Relaxed structures: P63/mmc Zr(10-11) on P4/mmm TiAlN2(001) [rock salt (100)]

4 cells of Zr(10-11) on 9 of TiAlN2(001), with [1-210] along [120]; the film is strained by +3.6% and −2.0% in the plane and −0.8% along its normal. The learned potential PET-MAD placed the film on the substrate, for up to three pairs of terminations. DFT then relaxed up to 6 Å on each side of the interface, with the rest of the substrate held and the rest of the film rigid, and the same atoms of each slab alone.

The interface (Al27N54Ti27Zr40), relaxed in r2SCAN+rVV10:
148
Lattice="2.9234 5.8468 0 -11.6935 2.9234 0 0 0 35.84" pbc="T T F"
N -4.39 1.462 6.524
N -1.466 1.462 6.524
N -10.236 4.386 6.524
N -7.313 4.386 6.524
N -4.39 4.386 6.524
N -1.466 4.386 6.524
N 1.457 4.386 6.524
N -7.313 7.309 6.524
N -4.39 7.309 6.524
Al 0 0.003 6.611
Al -8.771 2.926 6.611
Al -5.847 2.926 6.611
Al -2.924 2.926 6.611
Al 0 2.926 6.611
Al -8.771 5.849 6.611
Al -5.847 5.849 6.611
Al -2.924 5.849 6.611
Al 0 5.849 6.611
N -0.001 0 8.689
Ti -4.386 1.462 8.683
Ti -1.462 1.462 8.683
N -8.771 2.923 8.689
N -5.847 2.923 8.689
N -2.924 2.923 8.689
N -0.001 2.923 8.689
Ti -10.232 4.385 8.683
Ti -7.309 4.385 8.683
Ti -4.386 4.385 8.683
Ti -1.462 4.385 8.683
Ti 1.461 4.385 8.683
N -8.771 5.847 8.689
N -5.847 5.846 8.689
N -2.924 5.847 8.689
N -0.001 5.847 8.689
Ti -7.309 7.308 8.683
Ti -4.386 7.308 8.683
Al 0 0 10.767
N -4.385 1.462 10.767
N -1.462 1.462 10.767
Al -8.77 2.923 10.767
Al -5.847 2.923 10.767
Al -2.923 2.923 10.767
Al 0 2.923 10.767
N -10.232 4.385 10.767
N -7.308 4.385 10.767
N -4.385 4.385 10.767
N -1.462 4.385 10.767
N 1.462 4.385 10.767
Al -8.77 5.847 10.767
Al -5.847 5.847 10.767
Al -2.923 5.847 10.767
Al 0 5.847 10.767
N -7.308 7.308 10.767
N -4.385 7.308 10.767
N -11.685 2.929 12.828
N -8.761 2.92 12.835
N -5.852 2.923 12.841
N -2.934 2.924 12.836
N -0.001 2.925 12.843
N -8.762 5.848 12.837
N -5.845 5.847 12.845
N -0.011 5.844 12.828
N -2.937 5.85 12.834
Ti -4.396 1.465 12.873
Ti -1.479 1.454 12.863
Ti -10.213 4.377 12.864
Ti -7.302 4.385 12.878
Ti -4.397 4.383 12.877
Ti -1.482 4.397 12.865
Ti 1.476 4.397 12.864
Ti -7.302 7.306 12.871
Ti -4.386 7.309 12.877
N -1.488 1.442 14.894
Al 0.001 2.929 14.896
N -10.203 4.375 14.909
N -1.496 4.403 14.91
N 1.482 4.412 14.901
N -4.392 1.455 14.955
Al -11.677 2.931 14.979
Al -8.755 2.923 15.038
Al -2.945 2.919 15.007
N -7.307 4.388 14.961
N -4.394 4.374 14.961
Al -2.947 5.847 15.041
Al -0.023 5.845 14.981
Al -8.754 5.854 15.009
N -7.309 7.316 14.955
N -4.388 7.308 14.966
Al -5.846 2.92 15.068
Al -5.855 5.843 15.063
N -0.003 2.931 16.762
N 0.002 0.057 16.98
N -8.769 2.949 17.011
N -5.83 2.902 17.041
N -2.898 2.885 17.003
N -5.87 5.849 17.017
N -2.939 5.814 17.008
N -0.011 5.809 16.981
N -8.798 5.887 17.003
Ti -1.458 1.452 17.059
Ti -1.44 4.336 17.107
Ti -10.242 4.448 17.108
Ti 1.457 4.413 17.088
Ti -4.367 1.411 17.225
Ti -4.375 4.341 17.228
Ti -7.327 4.413 17.239
Ti -4.398 7.313 17.232
Ti -7.354 7.358 17.215
Zr -0.005 0.56 19.438
Zr -8.752 3 19.399
Zr -0.01 5.479 19.441
Zr -3.078 5.684 19.38
Zr -6.001 5.863 19.4
Zr -9.096 6.113 19.412
Zr -2.479 2.678 19.452
Zr -5.692 2.865 19.482
Zr -3.545 3.566 21.935
Zr -1.75 6.382 21.923
Zr -7.816 7.553 21.872
Zr -9.379 4.508 21.979
Zr -0.305 3.425 22.113
Zr -1.718 0.558 22.233
Zr -4.666 7.589 22.202
Zr -6.307 4.757 22.317
Zr -5.322 2.412 24.276
Zr -11.168 3.873 24.276
Zr -3.86 5.335 24.276
Zr -9.707 6.797 24.276
Zr -2.214 2.57 24.705
Zr -8.061 4.031 24.705
Zr -0.752 5.493 24.705
Zr -6.599 6.955 24.705
Zr 0.09 3.052 26.691
Zr -5.757 4.514 26.691
Zr 1.552 5.976 26.691
Zr -4.295 7.438 26.691
Zr -4.053 1.939 27.213
Zr -9.9 3.401 27.213
Zr -2.591 4.863 27.213
Zr -8.438 6.324 27.213
Zr -1.643 2.216 29.04
Zr -7.489 3.678 29.04
Zr -0.181 5.14 29.04
Zr -6.028 6.601 29.04
Zr -4.411 4.03 29.455
Zr -10.257 5.492 29.455
Zr -2.949 6.954 29.455
Zr -8.796 8.415 29.455

The strained slab of P63/mmc Zr(10-11) alone (Zr40), relaxed in r2SCAN+rVV10:
40
Lattice="2.9234 5.8468 0 -11.6935 2.9234 0 0 0 23.04" pbc="T T F"
Zr -3.28 1.103 6.543
Zr -9.126 2.567 6.541
Zr -1.819 4.028 6.542
Zr -7.665 5.489 6.544
Zr -0.169 1.407 6.954
Zr -6.015 2.866 6.954
Zr 1.293 4.329 6.955
Zr -4.554 5.796 6.955
Zr -3.648 3.153 8.821
Zr -9.496 4.618 8.822
Zr -2.187 6.078 8.822
Zr -8.032 7.54 8.822
Zr -1.961 0.514 9.298
Zr -7.808 1.977 9.297
Zr -0.5 3.437 9.297
Zr -6.345 4.899 9.297
Zr 0.304 1.013 11.301
Zr -5.543 2.475 11.301
Zr 1.766 3.937 11.301
Zr -4.081 5.398 11.301
Zr -2.436 2.633 11.73
Zr -8.282 4.095 11.73
Zr -0.974 5.556 11.73
Zr -6.821 7.018 11.73
Zr -0.132 3.116 13.716
Zr -5.978 4.578 13.716
Zr 1.33 6.039 13.716
Zr -4.517 7.501 13.716
Zr -4.274 2.003 14.238
Zr -10.121 3.464 14.238
Zr -2.813 4.926 14.238
Zr -8.659 6.388 14.238
Zr -1.864 2.28 16.064
Zr -7.711 3.741 16.064
Zr -0.402 5.203 16.064
Zr -6.249 6.665 16.064
Zr 1.215 2.632 16.48
Zr -4.632 4.094 16.48
Zr 2.676 5.555 16.48
Zr -3.171 7.017 16.48

The interface (Al27N54Ti27Zr40), relaxed in r2SCAN+rVV10:
148
Lattice="2.9234 5.8468 0 -11.6935 2.9234 0 0 0 35.84" pbc="T T F"
Ti -4.39 1.46 6.633
Ti -1.467 1.46 6.633
N -8.775 2.923 6.584
N -5.852 2.923 6.584
N -2.929 2.923 6.584
N -0.005 2.923 6.584
Ti -10.237 4.384 6.633
Ti -7.314 4.384 6.633
Ti -4.39 4.384 6.633
Ti -1.467 4.384 6.633
Ti 1.457 4.384 6.633
N -8.775 5.846 6.584
N -5.852 5.846 6.584
N -2.929 5.846 6.584
N -0.005 5.846 6.584
N 2.918 5.846 6.584
Ti -7.314 7.307 6.633
Ti -4.39 7.307 6.633
Al 0 0 8.64
N -4.386 1.462 8.641
N -1.463 1.462 8.641
Al -8.77 2.924 8.64
Al -5.846 2.924 8.64
Al -2.923 2.924 8.64
Al 0 2.924 8.64
N -10.233 4.385 8.641
N -7.31 4.385 8.641
N -4.386 4.385 8.641
N -1.463 4.385 8.641
N 1.461 4.385 8.641
Al -8.77 5.847 8.64
Al -5.846 5.847 8.64
Al -2.923 5.847 8.64
Al 0 5.847 8.64
N -7.31 7.309 8.641
N -4.386 7.309 8.641
N 0 0 10.72
Ti -4.385 1.462 10.72
Ti -1.462 1.462 10.72
N -8.77 2.923 10.72
N -5.847 2.923 10.72
N -2.923 2.923 10.72
N 0 2.923 10.72
Ti -10.232 4.385 10.72
Ti -7.308 4.385 10.72
Ti -4.385 4.385 10.72
Ti -1.462 4.385 10.72
Ti 1.462 4.385 10.72
N -8.77 5.847 10.72
N -5.847 5.847 10.72
N -2.923 5.847 10.72
N 0 5.847 10.72
Ti -7.308 7.308 10.72
Ti -4.385 7.308 10.72
Al -0.012 0.006 12.838
N -4.371 1.466 12.808
N -1.458 1.464 12.815
Al -8.776 2.924 12.825
Al -5.825 2.922 12.829
N -10.237 4.384 12.807
N -7.308 4.387 12.788
N -4.377 4.388 12.802
N -1.458 4.384 12.815
N 1.455 4.384 12.811
Al -8.788 5.85 12.832
Al -5.841 5.849 12.825
Al -2.904 5.844 12.833
N -7.312 7.308 12.797
N -4.379 7.312 12.794
Al -2.908 2.921 12.851
Al -0.009 2.927 12.853
Al 0.003 5.848 12.852
N -5.844 5.855 14.846
N -8.767 2.916 14.853
N -5.829 2.937 14.851
N -2.909 2.93 14.895
N -0.003 2.926 14.901
Ti -7.311 4.382 14.893
Ti -4.355 4.405 14.946
N -8.784 5.836 14.86
N 0.005 5.848 14.887
N 2.919 5.836 14.869
N -2.908 5.863 14.855
Ti -7.326 7.312 14.923
Ti -4.36 7.31 14.914
Ti -4.368 1.464 14.983
Ti -1.446 1.458 15.006
Ti -10.249 4.37 14.962
Ti -1.466 4.399 15.005
Ti 1.451 4.385 14.982
N -7.299 4.392 16.916
Al -5.862 5.874 16.905
N -7.326 7.226 16.947
N -4.355 7.376 16.935
N -1.388 1.443 17.007
N -4.34 1.511 16.994
Al -8.732 2.901 16.978
Al -5.848 2.97 16.983
N -10.155 4.302 16.998
N -1.533 4.438 17.031
N 1.431 4.354 17.001
N -4.455 4.452 16.969
Al -8.778 5.771 17.005
Al 0.027 2.906 17.132
Al -2.927 2.983 17.104
Al -2.959 5.922 17.149
Al -0.009 5.853 17.141
Al -8.713 8.7 17.124
Zr -4.89 4.567 19.239
Zr -7.304 6.8 19.238
Zr -1.253 1.45 19.252
Zr -4.233 1.676 19.309
Zr 1.417 4.282 19.329
Zr -4.352 7.626 19.273
Zr -9.879 4.115 19.357
Zr -1.699 4.485 19.358
Zr -7.296 4.22 21.652
Zr -1.443 2.636 21.947
Zr -0.013 5.661 21.869
Zr -5.805 7.176 21.916
Zr -8.562 8.658 22.086
Zr -5.667 1.435 22.183
Zr -4.123 4.32 22.209
Zr -10.001 5.797 22.195
Zr -3.303 1.874 24.211
Zr -9.15 3.336 24.211
Zr -1.842 4.798 24.211
Zr -7.688 6.259 24.211
Zr -0.196 2.032 24.64
Zr -6.043 3.494 24.64
Zr 1.266 4.956 24.64
Zr -4.581 6.417 24.64
Zr -3.739 3.977 26.625
Zr -9.586 5.439 26.625
Zr -2.277 6.9 26.625
Zr -8.124 8.362 26.625
Zr -2.035 1.402 27.148
Zr -7.881 2.864 27.148
Zr -0.573 4.325 27.148
Zr -6.42 5.787 27.148
Zr 0.376 1.679 28.975
Zr -5.471 3.14 28.975
Zr 1.837 4.602 28.975
Zr -4.01 6.064 28.975
Zr -2.393 3.493 29.39
Zr -8.239 4.955 29.39
Zr -0.931 6.416 29.39
Zr -6.778 7.878 29.39
